Relaxed surfaces of Rb2MgO2 (Ibam)

Miller indices refer to the conventional cell with roughly a = 6.3 Å, b = 10.9 Å, c = 5.5 Å. A slab's termination, or an adsorbate's site, needn't be the most stable one. Unless it was free, the lattice is the bulk crystal's, which may come from another functional.

A (110) slab (6 Mg, 12 O and 12 Rb atoms), relaxed in r2SCAN+rVV10:
30
Lattice="5.4711 0 0 2.7355 6.2876 0 0 0 32.2823" pbc="T T F"
Rb 5.471 0.076 8.074
O 2.736 0.197 9.337
Rb 5.471 3.602 9.54
O 2.736 4.891 10.31
Mg 4.116 6.242 10.781
Mg 6.826 6.242 10.781
O 5.471 1.357 11.145
Rb 2.736 2.584 11.708
O 5.471 5.903 12.194
Rb 5.471 3.347 13.339
Rb 2.736 5.859 13.572
O 2.736 3.376 14.716
Rb 2.736 0.487 15.001
O 5.471 1.669 15.721
Mg 1.368 3.066 16.141
Mg 4.103 3.066 16.141
O 5.471 4.463 16.561
Rb 2.736 5.646 17.282
O 2.736 2.756 17.566
Rb 2.736 0.273 18.71
Rb 5.471 2.785 18.943
O 5.471 0.23 20.088
Rb 2.736 3.548 20.574
O 5.471 4.775 21.137
Mg 4.091 6.178 21.501
Mg 6.851 6.178 21.501
O 2.736 1.241 21.972
Rb 5.471 2.53 22.743
O 2.736 5.935 22.945
Rb 5.471 6.056 24.208

A (110) slab (8 Mg, 16 O and 16 Rb atoms), relaxed in r2SCAN+rVV10 with the first 14 atoms held:
40
Lattice="5.4711 0 0 2.7355 6.2876 0 0 0 37.6819" pbc="T T F"
O 5.471 1.676 15.711
Mg 1.368 3.066 16.141
Mg 4.103 3.066 16.141
O 5.471 4.456 16.571
Rb 2.736 5.652 17.256
O 2.736 2.723 17.555
Rb 2.736 0.212 18.749
Rb 5.471 2.699 18.933
O 5.471 0.188 20.127
Rb 2.736 3.547 20.426
O 5.471 4.742 21.111
Mg 4.103 6.132 21.541
Mg 6.839 6.132 21.541
O 2.736 1.235 21.97
Rb 5.471 0.107 8.072
O 2.736 0.222 9.333
Rb 5.471 3.624 9.539
O 2.736 4.912 10.304
Mg 4.116 6.262 10.777
Mg 6.826 6.262 10.777
O 5.471 1.376 11.142
Rb 2.736 2.605 11.709
O 5.471 5.922 12.191
Rb 5.471 3.364 13.34
Rb 2.736 5.884 13.566
O 2.736 3.397 14.72
Rb 2.736 0.493 15.018
Rb 5.471 2.418 22.664
O 2.736 5.802 22.962
Rb 2.736 3.314 24.116
Rb 5.471 5.835 24.342
O 5.471 3.276 25.491
Rb 5.471 0.306 25.973
O 2.736 1.534 26.54
Mg 1.355 2.936 26.905
Mg 4.116 2.936 26.905
O 2.736 4.287 27.377
Rb 5.471 5.575 28.143
O 5.471 2.689 28.349
Rb 2.736 2.804 29.61
